Relaxed surfaces of Li2MgTi3O8 (P63mc)

Miller indices refer to the conventional cell with roughly a = 5.9 Å, c = 9.6 Å. A slab's termination, or an adsorbate's site, needn't be the most stable one. Unless it was free, the lattice is the bulk crystal's, which may come from another functional.

A (10-10) slab (12 Li, 6 Mg, 48 O and 18 Ti atoms), relaxed in r2SCAN with the first 42 atoms held:
84
Lattice="5.8867 0 0 0 9.6173 0 0 0 29.994" pbc="T T F"
O 1.552 1.372 11.645
O 4.334 1.372 11.645
Ti 1.454 7.233 11.588
Ti 4.432 7.233 11.588
O 0 8.323 12.268
Li 2.943 0.347 12.448
O 2.943 3.391 12.448
Li 2.943 5.155 12.448
O 2.943 8.2 12.448
O 0 3.515 12.628
Ti 1.454 2.424 13.308
Ti 4.432 2.424 13.308
O 1.552 6.181 13.251
O 4.334 6.181 13.251
O 0 1.353 14.147
O 2.943 1.372 14.054
Mg 0 5.106 14.147
Li 0 8.9 14.147
Ti 2.943 7.233 14.167
O 1.316 3.515 14.907
O 4.57 3.515 14.907
O 1.627 8.323 15.087
O 4.26 8.323 15.087
Mg 2.943 0.297 15.847
Ti 0 2.424 15.827
Li 2.943 4.091 15.847
O 2.943 6.162 15.847
O 0 6.181 15.94
O 1.391 1.372 16.743
O 4.496 1.372 16.743
Ti 1.489 7.233 16.686
Ti 4.398 7.233 16.686
O 2.943 8.323 17.366
Li 0 0.347 17.546
O 0 3.391 17.546
Li 0 5.155 17.546
O 0 8.2 17.546
O 2.943 3.515 17.726
O 1.391 6.181 18.349
O 4.496 6.181 18.349
Ti 1.489 2.424 18.406
Ti 4.398 2.424 18.406
O 2.943 2.782 7.227
Li 0 5.117 7.233
O 0 3.248 7.347
O 1.331 6.078 8.21
O 4.556 6.078 8.21
Ti 1.422 2.434 8.259
Ti 4.465 2.434 8.259
O 0 1.232 8.832
Mg 2.943 5.279 9.081
Ti 0 6.908 9.062
O 2.943 1.242 9.194
Li 2.943 8.911 9.326
O 1.644 3.516 9.695
O 4.243 3.516 9.695
O 1.317 8.265 10.002
O 4.569 8.265 10.002
Mg 0 0.167 10.651
Ti 2.943 2.295 10.734
Li 0 4.096 10.749
O 0 6.08 10.8
O 2.943 6.155 10.873
O 0 1.346 19.121
O 2.943 1.272 19.194
Li 2.943 8.905 19.245
Mg 2.943 4.975 19.343
Ti 0 7.104 19.26
O 1.626 3.456 19.992
O 4.261 3.456 19.992
O 1.299 8.325 20.299
O 4.587 8.325 20.299
Li 0 4.102 20.669
O 0 6.051 20.8
Mg 0 0.47 20.913
Ti 2.943 2.1 20.932
O 2.943 6.04 21.162
Ti 1.521 7.243 21.735
Ti 4.365 7.243 21.735
O 1.613 1.269 21.784
O 4.274 1.269 21.784
O 2.943 8.057 22.647
Li 2.943 0.308 22.761
O 0 7.59 22.767

A (10-13) slab (16 Li, 8 Mg, 64 O and 24 Ti atoms), relaxed in r2SCAN with the first 49 atoms held:
112
Lattice="5.8867 0 0 2.9433 18.0665 0 0 0 27.1123" pbc="T T F"
O 5.887 6.925 11.421
O 4.334 12.045 11.496
O 7.439 12.045 11.496
Ti 4.432 14.013 11.501
Ti 7.341 14.013 11.501
Li 2.943 0.988 11.557
O 2.943 6.839 11.621
O 4.57 15.948 11.573
O 7.203 15.948 11.573
Li 2.943 17.05 11.561
O 1.552 2.214 11.998
O 4.334 2.214 11.998
Ti 2.943 3.55 12.4
O 1.627 4.909 12.834
O 4.26 4.909 12.834
O 2.943 13.8 12.778
O 5.887 14.018 12.787
Li 5.887 7.864 12.914
O 2.943 9.838 12.861
O 5.887 9.769 12.927
Ti 2.943 11.83 12.874
O 5.887 0.086 13.314
O 2.943 0.174 13.28
Mg 5.887 16.152 13.325
Ti 1.454 1.366 13.773
Ti 4.432 1.366 13.773
Li 5.887 4.42 13.822
Mg 2.943 6.399 13.777
O 2.943 2.609 14.135
O 1.391 7.73 14.21
O 4.496 7.73 14.21
Ti 4.398 9.697 14.215
Ti 7.376 9.697 14.215
O 5.887 2.523 14.335
O 4.26 11.632 14.287
O 7.514 11.632 14.287
Li 5.887 12.734 14.275
Li 2.943 14.739 14.271
O 4.334 15.965 14.711
O 7.439 15.965 14.711
Ti 2.943 17.301 15.114
O 1.316 0.593 15.548
O 4.57 0.593 15.548
O 5.887 9.484 15.491
O 2.943 9.702 15.501
Li 2.943 3.548 15.628
O 2.943 5.454 15.641
O 5.887 5.522 15.575
Ti 5.887 7.514 15.588
O 5.887 4.144 7.184
Li 5.887 16.405 7.289
O 2.943 0.285 7.44
O 5.887 0.689 7.402
Ti 5.887 2.61 7.876
Li 5.887 5.552 8.481
Ti 1.49 0.25 8.64
Ti 4.397 0.25 8.64
O 4.594 16.349 8.607
O 7.179 16.349 8.607
O 1.382 2.198 9.038
O 4.505 2.198 9.038
Li 2.943 3.224 9.179
O 1.382 6.669 9.335
O 4.505 6.669 9.335
Mg 2.943 15.803 9.327
Li 2.943 7.88 9.81
Ti 5.887 8.104 9.914
O 2.943 17.923 9.876
O 2.943 0.06 10.003
O 4.568 9.31 10.174
O 7.205 9.31 10.174
O 5.887 14.228 10.16
Ti 5.887 16.141 10.177
O 2.943 14.179 10.274
O 5.887 4.523 10.43
O 2.943 4.397 10.584
Li 2.943 10.153 10.713
Mg 5.887 2.581 10.797
Ti 1.495 5.743 10.938
Ti 4.391 5.743 10.938
Mg 5.887 10.697 11.144
Mg 2.943 11.871 15.989
O 2.943 13.912 15.974
O 5.887 13.756 16.135
Li 5.887 11.184 16.205
Li 5.887 17.899 16.177
Mg 5.887 2.179 16.304
Ti 4.424 15.115 16.559
Ti 7.35 15.115 16.559
O 1.438 3.494 16.823
O 4.449 3.494 16.823
Ti 1.376 5.245 16.827
Ti 4.51 5.245 16.827
Li 2.943 8.389 16.915
O 2.943 16.374 16.859
O 1.341 7.318 16.96
O 4.545 7.318 16.96
O 5.887 16.217 16.963
O 4.476 11.549 17.356
O 7.297 11.549 17.356
Ti 5.887 13.119 18.088
O 5.887 5.483 18.182
O 4.474 14.234 18.29
O 7.3 14.234 18.29
Mg 5.887 7.556 18.386
O 2.943 9.453 18.569
Ti 4.358 10.671 18.919
Ti 7.415 10.671 18.919
O 5.887 9.389 19.067
Li 2.943 13.522 19.16
O 5.887 11.89 19.527
O 2.943 11.625 19.754

A (11-22) slab (20 Li, 10 Mg, 80 O and 30 Ti atoms), relaxed in r2SCAN with the first 48 atoms held:
140
Lattice="10.196 0 0 0 11.2759 0 0 0 27.2619" pbc="T T F"
Ti 0.86 5.391 11.69
Ti 5.958 5.409 11.66
Ti 4.238 11.029 11.69
Ti 9.336 11.047 11.66
Mg 8.497 2.818 11.82
Li 5.098 2.861 11.846
Li 0 8.498 11.846
Mg 6.797 8.456 11.82
O 7.737 0.774 12.112
O 7.557 6.412 12.112
O 2.639 0.612 12.377
O 1.699 3.719 12.371
O 6.704 3.735 12.381
O 2.459 6.25 12.377
O 3.399 9.357 12.371
O 8.59 9.373 12.381
Ti 3.379 4.632 12.93
Ti 1.719 10.27 12.93
O 5.098 5.457 13.435
O 0 11.095 13.435
O 0.18 5.562 13.499
O 4.918 11.2 13.499
O 4.295 3.009 13.567
O 0.803 8.647 13.567
O 9.393 2.924 13.705
O 5.901 8.562 13.705
Li 6.797 0.416 13.8
Li 8.497 6.054 13.8
Ti 0.86 3.873 14.17
Ti 5.958 3.855 14.2
Ti 4.238 9.511 14.17
Ti 9.336 9.493 14.2
Mg 3.399 1.282 14.33
Mg 1.699 6.92 14.33
Li 0 1.324 14.356
Li 5.098 6.962 14.356
O 2.459 4.875 14.622
O 2.639 10.513 14.622
O 1.606 2.198 14.891
O 6.797 2.182 14.881
O 7.557 4.713 14.887
O 3.492 7.836 14.891
O 8.497 7.82 14.881
O 7.737 10.351 14.887
Ti 8.477 3.095 15.44
Ti 6.817 8.733 15.44
O 0 3.92 15.945
O 5.098 9.558 15.945
O 3.244 1.127 7.414
O 1.854 6.765 7.414
Ti 1.701 1.653 8.184
O 0.056 2.643 8.222
Ti 3.397 7.291 8.184
O 5.042 8.281 8.222
O 0.75 0.234 8.69
O 5.929 0.333 8.704
O 4.898 3.041 8.737
O 4.348 5.872 8.69
O 9.365 5.97 8.704
O 0.2 8.679 8.737
Ti 4.378 1.383 8.915
Ti 0.72 7.021 8.915
Li 6.632 3.542 9.03
Li 8.662 9.18 9.03
Li 0.074 4.304 9.143
Li 5.024 9.942 9.143
Ti 9.377 1.413 9.322
Ti 5.917 7.051 9.322
Mg 3.416 4.265 9.507
Mg 1.682 9.903 9.507
O 2.561 2.316 9.619
O 2.537 7.954 9.619
O 7.769 2.176 9.764
O 7.525 7.814 9.764
O 1.61 5.183 9.923
O 6.738 5.3 9.864
O 3.488 10.821 9.923
O 8.557 10.938 9.864
Ti 6.743 0.44 10.385
Ti 8.551 6.078 10.385
O 5.134 1.317 10.941
O 10.16 6.955 10.941
O 10.048 1.542 11.009
O 9.352 4.494 11.011
O 5.246 7.179 11.009
O 5.942 10.132 11.011
O 4.31 4.465 11.25
O 0.788 10.103 11.25
Li 1.753 1.994 11.356
Li 3.345 7.632 11.356
O 5.267 4.02 16.019
O 10.027 9.658 16.019
O 9.407 1.455 16.09
O 5.887 7.093 16.09
O 4.368 1.347 16.251
Li 3.38 4.53 16.276
O 0.73 6.985 16.251
Li 1.718 10.168 16.276
Ti 5.909 2.353 16.63
Ti 9.385 7.991 16.63
Ti 0.833 2.316 16.733
Ti 4.265 7.954 16.733
Mg 6.756 5.319 16.851
Mg 8.538 10.957 16.851
Li 10.191 5.378 16.951
Li 5.103 11.016 16.951
O 7.573 3.3 17.129
O 7.721 8.938 17.129
O 1.789 0.624 17.378
O 6.802 0.653 17.442
O 2.535 3.172 17.353
O 3.309 6.261 17.378
O 8.492 6.291 17.442
O 2.563 8.81 17.353
Ti 3.375 1.625 18.09
Ti 1.723 7.263 18.09
O 5.161 2.433 18.51
O 0.231 2.547 18.487
O 10.133 8.071 18.51
O 4.867 8.184 18.487
Li 8.579 1.934 18.656
O 5.826 5.621 18.671
Li 6.715 7.572 18.656
O 9.468 11.259 18.671
O 0.739 5.55 18.795
O 4.359 11.188 18.795
Ti 0.928 0.573 19.085
Ti 6.039 0.852 19.107
Mg 1.816 3.848 19.148
Ti 4.17 6.211 19.085
Ti 9.255 6.49 19.107
Mg 3.282 9.486 19.148
Li 5.3 3.983 19.548
Li 9.994 9.621 19.548
O 2.437 1.849 19.617
O 2.661 7.487 19.617
O 3.523 4.731 19.792
O 1.575 10.368 19.792
O 7.204 1.347 20.212
O 8.09 6.985 20.212

A (11-23) slab (20 Li, 10 Mg, 80 O and 30 Ti atoms), relaxed in r2SCAN with the first 54 atoms held:
140
Lattice="10.196 0 0 5.098 13.0561 0 0 0 26.0331" pbc="T T F"
O 10.016 0.598 10.98
Li 5.098 9.33 11.006
Mg 11.895 9.294 10.972
O 7.557 7.021 11.095
Ti 8.477 5.328 11.326
Ti 9.336 11.844 11.339
Ti 14.434 11.867 11.314
Li 1.699 1.023 11.37
O 9.393 3.612 11.64
O 8.497 10.071 11.686
O 13.688 10.085 11.699
O 4.295 3.503 11.758
O 12.835 12.764 11.95
O 10.196 6.04 11.981
Li 5.098 1.807 12.09
Mg 8.497 1.77 12.056
O 5.278 6.131 12.064
O 7.737 12.554 12.179
Ti 5.958 4.344 12.398
Ti 11.056 4.321 12.423
Ti 6.817 10.86 12.411
Li 3.399 6.556 12.454
O 5.901 9.145 12.724
O 1.699 2.548 12.77
O 6.704 2.562 12.783
O 10.999 9.036 12.842
O 7.557 5.241 13.034
Mg 6.797 7.303 13.14
O 5.098 11.573 13.065
O 10.016 11.664 13.148
Li 10.196 7.34 13.174
O 2.459 5.031 13.263
Ti 3.379 3.337 13.495
Ti 4.238 9.853 13.507
Ti 9.336 9.877 13.482
Li 11.895 12.088 13.538
O 4.295 1.621 13.808
O 9.393 1.512 13.927
O 3.399 8.081 13.854
O 8.59 8.095 13.867
O 5.098 4.049 14.149
O 7.737 10.774 14.118
O 10.376 4.14 14.232
Mg 8.497 12.836 14.224
O 12.835 10.563 14.347
Li 5.098 12.872 14.258
Ti 5.958 2.33 14.591
Ti 11.056 2.353 14.566
Li 8.497 4.565 14.622
Ti 11.915 8.87 14.579
O 6.797 0.557 14.938
O 10.999 7.154 14.892
O 1.606 0.571 14.951
O 5.901 7.045 15.011
O 3.23 0.975 7.376
O 4.435 7.509 7.41
Li 5.118 5.625 7.603
O 10.617 9.588 7.704
O 5.831 10.008 7.936
Li 4.5 11.283 8.048
Ti 6.052 8.243 8.141
Ti 1.696 1.29 8.25
Ti 9.925 8.186 8.309
O 11.686 6.802 8.371
O 8.068 8.501 8.4
O 5.797 12.83 8.381
O 10.27 2.284 8.476
O 6.565 6.322 8.49
O 11.054 13.032 8.497
Li 10.247 11.199 8.569
Ti 4.415 0.93 8.893
Ti 3.327 7.072 8.912
O 4.89 2.63 8.983
Mg 6.936 11.243 8.996
O 4.078 5.48 9.233
Ti 9.339 0.882 9.325
Li 6.623 3.001 9.502
O 8.658 11.967 9.504
O 13.657 12.124 9.464
O 9.462 5.58 9.599
Li 10.192 3.775 9.682
O 2.55 1.687 9.771
O 5.135 8.002 9.778
O 7.783 1.568 9.916
Mg 3.445 3.685 10.021
O 10.293 8.224 10.104
Ti 6.037 6.324 10.238
Ti 11.05 6.296 10.174
Ti 11.843 12.758 10.211
O 11.826 4.585 10.528
Li 8.464 8.546 10.49
O 11.082 11.102 10.484
O 6.82 4.535 10.599
O 12.754 7.442 10.608
O 5.895 11.021 10.678
O 5.127 0.479 10.856
O 2.489 3.254 15.197
O 10.202 9.613 15.248
O 7.592 3.078 15.346
Mg 11.851 5.27 15.332
O 4.921 9.723 15.292
Li 5.117 5.319 15.4
Ti 8.444 1.344 15.737
Ti 9.379 7.873 15.688
Ti 4.304 7.966 15.664
Li 6.823 10.149 15.744
O 8.429 6.093 16
O 14.481 12.679 16.04
O 3.425 6.137 16.086
O 9.371 12.585 16.064
Mg 13.478 10.952 16.208
O 10.234 2.099 16.295
O 5.289 2.323 16.337
O 12.843 8.81 16.257
O 7.694 8.586 16.455
Li 3.43 2.081 16.598
Ti 0.983 0.175 16.665
Ti 6.013 0.229 16.943
Ti 6.819 6.939 16.857
O 6.776 11.622 16.927
Li 10.543 10.427 17.071
O 11.897 11.687 17.051
Mg 6.883 3.349 17.24
O 5.871 5.165 17.248
O 10.907 5.198 17.167
O 7.55 1.37 17.354
O 5.071 7.693 17.431
O 10.052 7.795 17.434
Li 10.334 3.368 17.632
O 2.251 0.904 17.747
Ti 9.245 5.687 17.681
Li 11.807 6.975 17.677
Ti 8.569 12.331 17.698
Ti 4.206 6.03 17.766
O 8.585 4.121 18.063
Mg 8.54 8.805 18.263
O 9.002 10.65 18.261
O 4.901 0.237 18.387
O 7.798 6.914 18.439
O 2.981 6.121 18.907

A (10-12) slab (12 Li, 6 Mg, 48 O and 18 Ti atoms), relaxed in r2SCAN with the first 35 atoms held:
84
Lattice="5.8867 0 0 0 14.0161 0 0 0 25.4073" pbc="T T F"
Ti 1.489 7.637 10.734
Ti 4.398 7.637 10.734
O 2.943 1.918 10.848
O 0 2.133 10.815
O 0 8.926 10.848
Mg 0 4.331 10.929
O 2.943 8.88 11.061
Ti 2.943 0.003 11.324
O 2.943 12.063 11.697
O 0 12.008 11.775
Li 2.943 3.128 12.132
Li 0 10.136 12.132
O 1.552 4.416 12.326
O 4.334 4.416 12.326
Li 0 1.162 12.523
Ti 2.943 5.804 12.463
O 1.627 7.222 12.625
O 4.26 7.222 12.625
O 1.627 0.083 12.749
O 4.26 0.083 12.749
Ti 1.489 12.187 13.053
Ti 4.398 12.187 13.053
Mg 2.943 8.866 13.261
O 1.391 10.256 13.428
O 4.496 10.256 13.428
Li 0 6.934 13.689
O 0 2.583 14.029
O 2.943 2.663 13.979
Ti 1.454 3.928 14.232
Ti 4.432 3.928 14.232
O 2.943 5.217 14.346
O 0 12.225 14.346
O 2.943 12.441 14.313
Mg 2.943 0.622 14.427
O 0 5.172 14.559
O 0 5.338 7.22
Ti 0 3.893 8.098
O 0 1.843 8.199
Li 0 6.895 8.287
O 2.943 1.739 8.359
O 1.381 8.169 8.928
O 4.506 8.169 8.928
Li 2.943 9.421 9.076
Ti 0 9.68 9.111
Li 2.943 4.844 9.241
O 1.311 10.946 9.165
O 4.576 10.946 9.165
O 1.37 3.851 9.315
O 4.517 3.851 9.315
Ti 1.466 1.749 9.471
Ti 4.42 1.749 9.471
Li 2.943 11.871 9.492
Mg 0 12.471 9.794
O 1.547 13.88 9.994
O 4.34 13.88 9.994
O 0 6.356 10.541
O 2.943 6.229 10.601
Li 0 0.044 14.595
Ti 0 10.351 14.765
O 0 8.283 15.198
O 2.943 8.302 15.489
O 1.387 0.684 15.783
O 4.5 0.684 15.783
Li 2.943 6.262 15.899
Li 2.943 11.351 15.884
Ti 0 2.256 16.203
O 1.335 10.39 16.202
O 4.551 10.39 16.202
O 1.327 3.542 16.262
O 4.559 3.542 16.262
Ti 1.355 8.323 16.518
Ti 4.532 8.323 16.518
Mg 0 5.309 16.573
O 1.428 6.607 16.942
O 4.458 6.607 16.942
Li 2.943 2.899 17.118
O 2.943 12.834 17.31
Ti 1.532 0.046 17.471
Ti 4.354 0.046 17.471
Mg 0 10.894 17.526
O 0 1.405 17.846
O 0 8.867 17.806
O 0 12.869 17.865
O 2.943 1.148 18.118

A (0001) slab (16 Li, 8 Mg, 64 O and 24 Ti atoms), relaxed in r2SCAN with the first 60 atoms held:
112
Lattice="5.8867 0 0 0 10.196 0 0 0 33.9842" pbc="T T F"
Li 0 0 12.208
Mg 2.943 1.699 12.159
Li 2.943 5.098 12.208
Mg 0 6.797 12.159
O 1.391 0.803 13.233
O 4.496 0.803 13.233
O 0 3.399 13.214
O 2.943 3.492 13.233
O 1.552 5.901 13.233
O 4.334 5.901 13.233
O 2.943 8.497 13.214
O 0 8.59 13.233
Ti 0 1.719 14.285
Ti 1.454 4.238 14.285
Ti 4.432 4.238 14.285
Ti 2.943 6.817 14.285
Ti 1.489 9.336 14.285
Ti 4.398 9.336 14.285
O 0 0 15.253
O 2.943 5.098 15.253
O 1.316 2.639 15.376
O 4.57 2.639 15.376
O 0 4.918 15.376
O 1.627 7.737 15.376
O 4.26 7.737 15.376
O 2.943 10.016 15.376
Li 2.943 1.699 15.952
Li 0 6.797 15.952
Li 0 0 17.017
Mg 0 3.399 16.967
Li 2.943 5.098 17.017
Mg 2.943 8.497 16.967
O 0 1.606 18.042
O 2.943 1.699 18.023
O 1.552 4.295 18.042
O 4.334 4.295 18.042
O 2.943 6.704 18.042
O 0 6.797 18.023
O 1.391 9.393 18.042
O 4.496 9.393 18.042
Ti 1.489 0.86 19.094
Ti 4.398 0.86 19.094
Ti 2.943 3.379 19.094
Ti 1.454 5.958 19.094
Ti 4.432 5.958 19.094
Ti 0 8.477 19.094
O 0 0 20.061
O 2.943 5.098 20.061
O 2.943 0.18 20.185
O 1.627 2.459 20.185
O 4.26 2.459 20.185
O 0 5.278 20.185
O 1.316 7.557 20.185
O 4.57 7.557 20.185
Li 0 3.399 20.761
Li 2.943 8.497 20.761
Li 0 0 21.826
Mg 2.943 1.699 21.776
Li 2.943 5.098 21.826
Mg 0 6.797 21.776
Li 0 10.148 7.236
O 0 1.487 8.416
O 0 6.751 8.442
O 1.33 9.378 8.353
O 4.557 9.378 8.353
O 2.943 1.66 8.457
O 1.533 4.215 8.521
O 4.354 4.215 8.521
O 2.943 6.643 8.466
Mg 2.943 8.509 8.999
Ti 1.458 5.823 9.348
Ti 4.429 5.823 9.348
Ti 2.943 3.385 9.355
Ti 0 8.443 9.418
Ti 1.451 0.897 9.456
Ti 4.436 0.897 9.456
O 2.943 10.135 10.433
O 2.943 5.047 10.459
O 1.402 7.637 10.512
O 4.484 7.637 10.512
O 0 10.155 10.457
O 1.628 2.349 10.64
O 4.258 2.349 10.64
O 0 5.342 10.634
Li 0 3.393 10.994
Li 2.943 8.446 11.389
O 1.384 0.882 22.922
O 4.503 0.882 22.922
O 0 3.454 22.94
O 1.531 5.93 22.871
O 4.356 5.93 22.871
O 2.943 8.565 22.89
O 2.943 3.511 22.956
O 0 8.591 22.983
Ti 2.943 6.893 23.719
Ti 0 1.715 23.834
Ti 1.494 4.282 24.012
Ti 4.393 4.282 24.012
Ti 1.468 9.344 24.127
Ti 4.418 9.344 24.127
Li 0 6.838 24.688
O 0 0.059 24.996
Li 2.943 1.758 24.975
O 2.943 5.226 24.975
O 1.634 7.706 25.013
O 4.253 7.706 25.013
O 2.943 10.101 25.008
O 1.344 2.712 25.115
O 4.543 2.712 25.115
O 0 4.997 25.126
Li 2.943 7.02 26.197
Mg 0 3.424 26.314

A (0001) slab (8 Li, 4 Mg, 32 O and 12 Ti atoms), relaxed in r2SCAN with the first 28 atoms held:
56
Lattice="5.8867 0 0 -2.9433 5.098 0 0 0 32.9197" pbc="T T F"
Li 0 0 12.208
Mg 2.943 1.699 12.159
O 1.391 0.803 13.233
O 4.496 0.803 13.233
O 0 3.399 13.214
O 2.943 3.492 13.233
Ti 0 1.719 14.285
Ti -1.454 4.238 14.285
Ti 1.454 4.238 14.285
O 0 0 15.253
O -1.316 2.639 15.376
O 1.316 2.639 15.376
O 0 4.918 15.376
Li 2.943 1.699 15.952
Li 0 0 17.017
Mg 0 3.399 16.967
O 0 1.606 18.042
O 2.943 1.699 18.023
O -1.552 4.295 18.042
O 1.552 4.295 18.042
Ti 1.489 0.86 19.094
Ti 4.398 0.86 19.094
Ti 2.943 3.379 19.094
O 0 0 20.061
O 2.943 0.18 20.185
O 1.627 2.459 20.185
O 4.26 2.459 20.185
Li 0 3.399 20.761
Li 0 0 7.21
O 0 1.56 8.274
O -1.592 4.318 8.274
O 1.592 4.318 8.274
O 2.943 1.699 8.382
Mg 0 3.399 8.924
Ti 1.48 0.855 9.375
Ti 4.406 0.855 9.375
Ti 2.943 3.389 9.375
O 0 0 10.391
O 2.943 0.051 10.436
O 1.516 2.523 10.436
O 4.371 2.523 10.436
Li 0 3.399 11.415
Li 0 0 21.845
Mg 2.943 1.699 21.857
O 1.385 0.8 22.821
O 4.501 0.8 22.821
O 0 3.399 22.833
O 2.943 3.498 22.821
Ti 0 1.72 23.955
Ti -1.454 4.238 23.955
Ti 1.454 4.238 23.955
O 0 0 24.886
O -1.376 2.604 24.899
O 1.376 2.604 24.899
O 0 4.988 24.899
Li 2.943 1.699 25.43
